Relaxed structures from a DFT study of atomic C adsorbed on Rh(111) precovered with 9.9 CO per nm²

They can include metastable forms and reference structures, such as a clean host or a free molecule. Learned potentials proposed many of the starting structures, and made any amorphous part.

A slab (C11O10Rh64), relaxed in rev-vdW-DF2 with the first 32 atoms held:
85
Lattice="10.7803 0 0 -5.3901 9.336 0 0 0 22.5" pbc="T T F"
Rh 0 1.556 6
Rh 2.695 1.556 6
Rh 5.39 1.556 6
Rh 8.085 1.556 6
Rh -1.347 3.89 6
Rh 1.347 3.89 6
Rh 4.043 3.89 6
Rh 6.738 3.89 6
Rh -2.695 6.224 6
Rh 0 6.224 6
Rh 2.695 6.224 6
Rh 5.39 6.224 6
Rh -4.043 8.558 6
Rh -1.348 8.558 6
Rh 1.348 8.558 6
Rh 4.043 8.558 6
Rh 1.347 0.778 8.2
Rh 4.043 0.778 8.2
Rh 6.738 0.778 8.2
Rh 9.433 0.778 8.2
Rh 0 3.112 8.2
Rh 2.695 3.112 8.2
Rh 5.39 3.112 8.2
Rh 8.085 3.112 8.2
Rh -1.347 5.446 8.2
Rh 1.347 5.446 8.2
Rh 4.043 5.446 8.2
Rh 6.738 5.446 8.2
Rh -2.695 7.78 8.2
Rh 0 7.78 8.2
Rh 2.695 7.78 8.2
Rh 5.39 7.78 8.2
Rh 1.342 7.01 10.344
Rh 2.694 0.002 10.379
Rh 5.378 0.004 10.385
Rh 10.772 0.002 10.373
Rh 1.347 2.333 10.381
Rh 4.036 2.339 10.362
Rh 6.73 2.34 10.385
Rh 9.422 2.341 10.356
Rh 0.01 4.66 10.372
Rh 2.691 4.663 10.385
Rh 5.392 4.664 10.382
Rh 8.077 4.667 10.371
Rh -1.354 7.015 10.374
Rh 4.037 7.008 10.381
Rh 6.729 7.006 10.359
Rh 2.699 9.331 10.381
Rh 0.004 1.549 12.642
Rh 2.692 1.55 12.642
Rh -1.355 3.883 12.584
Rh -2.708 6.223 12.582
Rh -0.074 6.181 12.568
Rh 2.729 6.195 12.619
Rh -4.046 8.569 12.642
Rh 1.341 8.608 12.618
Rh 5.381 1.562 12.656
Rh 8.083 1.557 12.662
Rh 1.315 3.889 12.677
Rh 4.049 3.883 12.657
Rh 6.769 3.906 12.678
Rh 5.392 6.218 12.654
Rh -1.363 8.531 12.675
Rh 4.051 8.563 12.666
C 1.291 6.974 13.588
C -4.038 7.018 14.048
C 1.335 0.788 14.097
C 6.722 0.919 14.105
C -1.337 2.335 14.05
C 4.023 2.333 14.093
C 4.134 5.383 14.102
C 1.258 3.999 14.525
C 6.845 3.96 14.53
C -1.303 8.434 14.524
C 3.991 8.535 14.518
O -1.32 2.434 15.227
O -3.947 6.979 15.224
O 1.333 0.786 15.274
O 6.722 0.829 15.279
O 4.014 2.323 15.271
O 4.066 5.429 15.276
O 6.876 3.98 15.676
O 1.238 4.071 15.67
O -1.248 8.379 15.668
O 3.955 8.517 15.664

A slab (C11O10Rh64), relaxed in rev-vdW-DF2 with the first 32 atoms held:
85
Lattice="10.7803 0 0 -5.3901 9.336 0 0 0 22.5" pbc="T T F"
Rh 0 1.556 6
Rh 2.695 1.556 6
Rh 5.39 1.556 6
Rh 8.085 1.556 6
Rh -1.347 3.89 6
Rh 1.347 3.89 6
Rh 4.043 3.89 6
Rh 6.738 3.89 6
Rh -2.695 6.224 6
Rh 0 6.224 6
Rh 2.695 6.224 6
Rh 5.39 6.224 6
Rh -4.043 8.558 6
Rh -1.348 8.558 6
Rh 1.348 8.558 6
Rh 4.043 8.558 6
Rh 1.347 0.778 8.2
Rh 4.043 0.778 8.2
Rh 6.738 0.778 8.2
Rh 9.433 0.778 8.2
Rh 0 3.112 8.2
Rh 2.695 3.112 8.2
Rh 5.39 3.112 8.2
Rh 8.085 3.112 8.2
Rh -1.347 5.446 8.2
Rh 1.347 5.446 8.2
Rh 4.043 5.446 8.2
Rh 6.738 5.446 8.2
Rh -2.695 7.78 8.2
Rh 0 7.78 8.2
Rh 2.695 7.78 8.2
Rh 5.39 7.78 8.2
Rh 2.696 0 10.376
Rh 5.379 0.004 10.381
Rh 10.775 0.002 10.381
Rh 1.344 2.338 10.381
Rh 4.032 2.338 10.372
Rh 6.734 2.338 10.362
Rh 9.426 2.338 10.369
Rh 0.004 4.664 10.38
Rh 2.688 4.665 10.381
Rh 5.396 4.665 10.359
Rh 8.08 4.669 10.362
Rh -1.357 7.01 10.381
Rh 1.339 7.007 10.353
Rh 4.042 7.01 10.381
Rh 6.728 7.009 10.372
Rh 2.701 9.335 10.38
Rh 6.734 3.893 12.493
Rh 0.001 1.556 12.632
Rh 2.689 1.552 12.638
Rh -0.045 6.197 12.587
Rh 2.734 6.202 12.586
Rh -4.042 8.565 12.638
Rh 1.349 8.61 12.587
Rh 5.398 1.577 12.707
Rh 8.073 1.576 12.694
Rh -1.371 3.891 12.693
Rh 1.346 3.884 12.675
Rh 4.066 3.89 12.687
Rh -2.709 6.207 12.707
Rh 5.402 6.204 12.687
Rh -1.353 8.561 12.65
Rh 4.047 8.563 12.676
C 1.344 7.005 13.584
C 1.344 0.781 14.099
C -1.332 2.326 14.107
C 4.027 2.337 14.114
C 6.728 7.014 14.114
C 6.736 1.222 14.194
C -1.726 5.23 14.192
C 4.368 5.259 14.176
C 1.337 3.998 14.525
C -1.269 8.515 14.504
C 3.943 8.514 14.525
O 1.338 0.784 15.274
O -1.287 2.3 15.283
O 3.977 2.317 15.29
O 4.256 5.323 15.34
O -4.059 7.067 15.29
O 6.74 1.1 15.358
O -1.616 5.288 15.357
O -1.205 8.479 15.648
O 1.335 4.076 15.669
O 3.874 8.479 15.669

A slab (C11O10Rh64), relaxed in rev-vdW-DF2 with the first 32 atoms held:
85
Lattice="10.7803 0 0 -5.3901 9.336 0 0 0 22.5" pbc="T T F"
Rh 0 1.556 6
Rh 2.695 1.556 6
Rh 5.39 1.556 6
Rh 8.085 1.556 6
Rh -1.347 3.89 6
Rh 1.347 3.89 6
Rh 4.043 3.89 6
Rh 6.738 3.89 6
Rh -2.695 6.224 6
Rh 0 6.224 6
Rh 2.695 6.224 6
Rh 5.39 6.224 6
Rh -4.043 8.558 6
Rh -1.348 8.558 6
Rh 1.348 8.558 6
Rh 4.043 8.558 6
Rh 1.347 0.778 8.2
Rh 4.043 0.778 8.2
Rh 6.738 0.778 8.2
Rh 9.433 0.778 8.2
Rh 0 3.112 8.2
Rh 2.695 3.112 8.2
Rh 5.39 3.112 8.2
Rh 8.085 3.112 8.2
Rh -1.347 5.446 8.2
Rh 1.347 5.446 8.2
Rh 4.043 5.446 8.2
Rh 6.738 5.446 8.2
Rh -2.695 7.78 8.2
Rh 0 7.78 8.2
Rh 2.695 7.78 8.2
Rh 5.39 7.78 8.2
Rh 2.695 0 10.377
Rh 5.379 0.005 10.382
Rh 8.091 -0.001 10.38
Rh 10.774 0.002 10.381
Rh 1.343 2.338 10.381
Rh 4.032 2.338 10.372
Rh 6.734 2.338 10.362
Rh 9.425 2.338 10.369
Rh 0.004 4.664 10.38
Rh 2.688 4.665 10.381
Rh 5.395 4.665 10.359
Rh 8.08 4.669 10.362
Rh -1.357 7.01 10.382
Rh 1.338 7.007 10.352
Rh 4.042 7.01 10.382
Rh 6.728 7.01 10.372
Rh 6.733 3.893 12.491
Rh 0.001 1.556 12.633
Rh 2.689 1.552 12.64
Rh -0.045 6.197 12.587
Rh 2.733 6.202 12.587
Rh -4.042 8.565 12.639
Rh 1.348 8.609 12.586
Rh 5.398 1.577 12.709
Rh 8.072 1.576 12.695
Rh -1.371 3.892 12.694
Rh 1.345 3.884 12.676
Rh 4.065 3.891 12.686
Rh -2.71 6.207 12.708
Rh 5.401 6.205 12.687
Rh -1.352 8.562 12.652
Rh 4.046 8.564 12.676
C 1.343 7.005 13.585
C 1.344 0.78 14.1
C -1.329 2.325 14.107
C 4.023 2.337 14.115
C 6.726 7.013 14.115
C 6.735 1.239 14.197
C -1.732 5.227 14.194
C 4.361 5.262 14.175
C 1.334 3.998 14.526
C -1.267 8.515 14.506
C 3.94 8.518 14.526
O 1.337 0.782 15.275
O -1.284 2.3 15.283
O 3.974 2.32 15.291
O 4.248 5.328 15.338
O -4.062 7.066 15.291
O 6.74 1.12 15.362
O -1.624 5.284 15.358
O -1.2 8.479 15.65
O 1.329 4.078 15.67
O 3.867 8.484 15.67

A slab (C11O10Rh64), relaxed in rev-vdW-DF2 with the first 32 atoms held:
85
Lattice="10.7803 0 0 -5.3901 9.336 0 0 0 22.5" pbc="T T F"
Rh 0 1.556 6
Rh 2.695 1.556 6
Rh 5.39 1.556 6
Rh 8.085 1.556 6
Rh -1.347 3.89 6
Rh 1.347 3.89 6
Rh 4.043 3.89 6
Rh 6.738 3.89 6
Rh -2.695 6.224 6
Rh 0 6.224 6
Rh 2.695 6.224 6
Rh 5.39 6.224 6
Rh -4.043 8.558 6
Rh -1.348 8.558 6
Rh 1.348 8.558 6
Rh 4.043 8.558 6
Rh 1.347 0.778 8.2
Rh 4.043 0.778 8.2
Rh 6.738 0.778 8.2
Rh 9.433 0.778 8.2
Rh 0 3.112 8.2
Rh 2.695 3.112 8.2
Rh 5.39 3.112 8.2
Rh 8.085 3.112 8.2
Rh -1.347 5.446 8.2
Rh 1.347 5.446 8.2
Rh 4.043 5.446 8.2
Rh 6.738 5.446 8.2
Rh -2.695 7.78 8.2
Rh 0 7.78 8.2
Rh 2.695 7.78 8.2
Rh 5.39 7.78 8.2
Rh 1.34 7.006 10.346
Rh 5.383 0.004 10.377
Rh 8.091 0 10.377
Rh 10.777 0 10.378
Rh 1.343 2.342 10.375
Rh 4.038 2.341 10.371
Rh 6.733 2.34 10.368
Rh 9.421 2.34 10.366
Rh -2.696 4.668 10.366
Rh 0.004 4.666 10.379
Rh 2.687 4.668 10.38
Rh 5.39 4.665 10.363
Rh -1.358 7.012 10.384
Rh 4.045 7.013 10.385
Rh 6.73 7.003 10.368
Rh -2.695 9.335 10.373
Rh 0.008 1.56 12.623
Rh 2.679 1.556 12.631
Rh 6.737 3.883 12.557
Rh -0.045 6.21 12.588
Rh 2.733 6.214 12.59
Rh -4.042 8.563 12.634
Rh 1.348 8.624 12.569
Rh 5.378 1.571 12.694
Rh 8.091 1.573 12.686
Rh -1.348 3.905 12.688
Rh 1.345 3.896 12.68
Rh 4.042 3.904 12.678
Rh -2.71 6.214 12.692
Rh 5.4 6.21 12.679
Rh -1.335 8.578 12.655
Rh 4.029 8.581 12.673
C 1.341 7.036 13.58
C 6.731 2.382 14.039
C 1.344 0.739 14.092
C -1.208 2.337 14.095
C 3.888 2.353 14.098
C 6.723 7.011 14.108
C -1.718 5.242 14.182
C 4.345 5.275 14.165
C 1.332 4.033 14.529
C -1.208 8.562 14.507
C 3.88 8.564 14.522
O 6.736 2.52 15.211
O 1.337 0.75 15.267
O -1.202 2.295 15.271
O 3.885 2.315 15.274
O -1.615 5.303 15.347
O 4.236 5.34 15.33
O -4.061 7.057 15.284
O 1.325 4.125 15.672
O -1.129 8.535 15.651
O 3.792 8.538 15.665
